Relaxed crystal structures

Li2MgI4 (I-42m), relaxed in r2SCAN+rVV10:
{"group": "I-42m", "cell": {"a": 6.328, "c": 12.415}, "sites": [["Li", "4d", 0, 0.5, 0.25], ["Mg", "2a", 0, 0, 0], ["I", "8i", 0.2555, 0.2555, 0.1214]]}

CsLiMoO4 (F-43m), relaxed in r2SCAN+rVV10:
{"group": "F-43m", "cell": {"a": 8.366}, "sites": [["Mo", "4a", 0, 0, 0], ["Li", "4c", 0.25, 0.25, 0.25], ["Cs", "4b", 0.5, 0.5, 0.5], ["O", "16e", 0.1216, 0.1216, 0.1216]]}

CsLiMoO4 (I-4), relaxed in r2SCAN+rVV10:
{"group": "I-4", "cell": {"a": 5.87, "c": 8.081}, "sites": [["Cs", "2a", 0, 0, 0], ["Li", "2c", 0, 0.5, 0.25], ["Mo", "2b", 0, 0, 0.5], ["O", "8g", 0.073, 0.2345, 0.3738]]}

CsLiMoO4 (Cm), relaxed in r2SCAN+rVV10:
{"group": "Cm", "cell": {"a": 9.965, "b": 5.93, "c": 5.647, "beta": 124.02}, "sites": [["Mo", "2a", 0, 0, 0], ["Li", "2a", 0.2506, 0, 0.7515], ["Cs", "2a", 0.5186, 0, 0.5194], ["O", "2a", 0.0639, 0, 0.7649], ["O", "2a", 0.1702, 0, 0.3568], ["O", "4b", 0.8812, 0.2425, 0.9362]]}

CsLiMoO4 (R3), relaxed in r2SCAN+rVV10:
{"group": "R3", "cell": {"a": 5.714, "c": 14.662}, "sites": [["Mo", "3a", 0, 0, 0], ["Li", "3a", 0, 0, 0.2497], ["Cs", "3a", 0, 0, 0.4886], ["O", "3a", 0, 0, 0.1206], ["O", "9b", 0.2495, 0.321, 0.9607]]}

Li2ZnCl4 (Pmn21), relaxed in r2SCAN+rVV10:
{"group": "Pmn2_1", "cell": {"a": 7.755, "b": 6.536, "c": 6.154}, "sites": [["Li", "4b", 0.2483, 0.3273, 0], ["Zn", "2a", 0, 0.8321, 0.0016], ["Cl", "4b", 0.2419, 0.6709, 0.8832], ["Cl", "2a", 0, 0.1575, 0.8761], ["Cl", "2a", 0.5, 0.1705, 0.8709]]}

NaLiZnCl4 (Pc), relaxed in r2SCAN+rVV10:
{"group": "Pn", "cell": {"a": 8.722, "b": 6.577, "c": 6.118, "beta": 90.73}, "sites": [["Na", "2a", 0.248, 0.3059, 0], ["Li", "2a", 0.7532, 0.3102, 0.0262], ["Zn", "2a", 0.0012, 0.8315, 0.0288], ["Cl", "2a", 0.2266, 0.705, 0.9092], ["Cl", "2a", 0.7809, 0.6623, 0.9443], ["Cl", "2a", 0.975, 0.1523, 0.9002], ["Cl", "2a", 0.5234, 0.1666, 0.8991]]}

NaLiZnCl4 (Pc), relaxed in r2SCAN:
{"group": "Pn", "cell": {"a": 8.751, "b": 6.701, "c": 6.285, "beta": 90.61}, "sites": [["Na", "2a", 0.248, 0.3083, 0], ["Li", "2a", 0.7555, 0.3086, 0.0198], ["Zn", "2a", 0.0029, 0.8244, 0.0214], ["Cl", "2a", 0.2247, 0.6985, 0.8947], ["Cl", "2a", 0.787, 0.654, 0.9311], ["Cl", "2a", 0.9774, 0.1426, 0.9034], ["Cl", "2a", 0.5239, 0.1805, 0.8824]]}

Li2MoO4 (Pmn21), relaxed in r2SCAN+rVV10:
{"group": "Pmn2_1", "cell": {"a": 6.634, "b": 5.391, "c": 5.083}, "sites": [["Li", "4b", 0.2492, 0.3417, 0.99], ["Mo", "2a", 0, 0.8329, -0.0024], ["O", "4b", 0.2149, 0.6829, 0.8685], ["O", "2a", 0, 0.1535, 0.9217], ["O", "2a", 0.5, 0.2153, 0.8424]]}

NaLiZnBr4 (Pc), relaxed in r2SCAN+rVV10:
{"group": "Pn", "cell": {"a": 8.991, "b": 6.99, "c": 6.596, "beta": 90.44}, "sites": [["Na", "2a", 0.248, 0.3067, 0], ["Li", "2a", 0.7528, 0.3087, 0.0168], ["Zn", "2a", 0.0008, 0.83, 0.0174], ["Br", "2a", 0.2324, 0.7007, 0.8972], ["Br", "2a", 0.7737, 0.6617, 0.9325], ["Br", "2a", 0.9769, 0.1466, 0.8758], ["Br", "2a", 0.5217, 0.1535, 0.8818]]}

NaLiZnBr4 (Pna21), relaxed in r2SCAN+rVV10:
{"group": "Pna2_1", "cell": {"a": 14.041, "b": 8.754, "c": 6.604}, "sites": [["Li", "4a", 0.1619, -0.016, 0], ["Na", "4a", 0.4157, 0.2222, 0.9893], ["Zn", "4a", 0.4067, 0.7334, 0.0081], ["Br", "4a", 0.1677, 0.0063, 0.3798], ["Br", "4a", 0.1729, 0.4509, 0.3615], ["Br", "4a", 0.4263, 0.2398, 0.4237], ["Br", "4a", 0.3918, 0.7394, 0.3717]]}

NaLiZnCl4 (Pna21), relaxed in r2SCAN+rVV10:
{"group": "Pna2_1", "cell": {"a": 13.127, "b": 8.474, "c": 6.158}, "sites": [["Li", "4a", 0.163, 0.9831, 0], ["Na", "4a", 0.4099, 0.2222, 0.9846], ["Zn", "4a", 0.4054, 0.7305, 0.009], ["Cl", "4a", 0.1661, 0.0075, 0.3796], ["Cl", "4a", 0.1712, 0.4468, 0.3694], ["Cl", "4a", 0.4256, 0.2479, 0.426], ["Cl", "4a", 0.3934, 0.7292, 0.3765]]}

NaLi3Zn2Cl8 (P1), relaxed in r2SCAN+rVV10:
{"group": "P1", "cell": {"a": 8.179, "b": 6.589, "c": 6.17, "alpha": 88.8, "beta": 90.1, "gamma": 89.8}, "sites": [["Na", "1a", 0.248, 0.315, 0.99], ["Li", "1a", 0.7503, 0.3226, 0.0016], ["Li", "1a", 0.7458, 0.6725, 0.4901], ["Li", "1a", 0.2526, 0.6872, 0.4947], ["Zn", "1a", -0.0133, 0.8285, -0.0107], ["Zn", "1a", 0.5125, 0.1646, 0.5114], ["Cl", "1a", 0.2312, 0.7061, 0.8763], ["Cl", "1a", 0.7624, 0.6605, 0.8742], ["Cl", "1a", 0.9735, 0.1517, 0.864], ["Cl", "1a", 0.5253, 0.1488, 0.8775], ["Cl", "1a", 0.7357, 0.3297, 0.3808], ["Cl", "1a", 0.2759, 0.332, 0.4245], ["Cl", "1a", 0.5015, 0.8446, 0.382], ["Cl", "1a", -0.0045, 0.81, 0.359]]}

NaLi3Zn2Cl8 (P21/m), relaxed in r2SCAN+rVV10:
{"group": "P2_1/m", "cell": {"a": 12.95, "b": 7.409, "c": 6.118, "beta": 90.2}, "sites": [["Li", "2a", 0, 0, 0], ["Li", "2d", 0.5, 0, 0.5], ["Na", "2e", 0.2659, 0.25, 0.0025], ["Li", "2e", 0.7697, 0.25, 0.5026], ["Zn", "2e", 0.0811, 0.25, 0.4167], ["Zn", "2e", 0.5915, 0.25, 0.0965], ["Cl", "2e", 0.0811, 0.25, 0.7811], ["Cl", "2e", 0.5901, 0.25, 0.7336], ["Cl", "2e", 0.4329, 0.25, 0.2625], ["Cl", "2e", 0.9235, 0.25, 0.2463], ["Cl", "4f", 0.1579, 0.0042, 0.2613], ["Cl", "4f", 0.6666, 0.0122, 0.2699]]}

NaLi3Zn2Cl8 (R-3m), relaxed in r2SCAN+rVV10:
{"group": "R-3m", "cell": {"a": 7.378, "c": 17.97}, "sites": [["Na", "3a", 0, 0, 0], ["Li", "9d", 0.5, 0, 0.5], ["Zn", "6c", 0, 0, 0.3768], ["Cl", "6c", 0, 0, 0.2494], ["Cl", "18h", 0.1666, 0.8334, 0.0886]]}
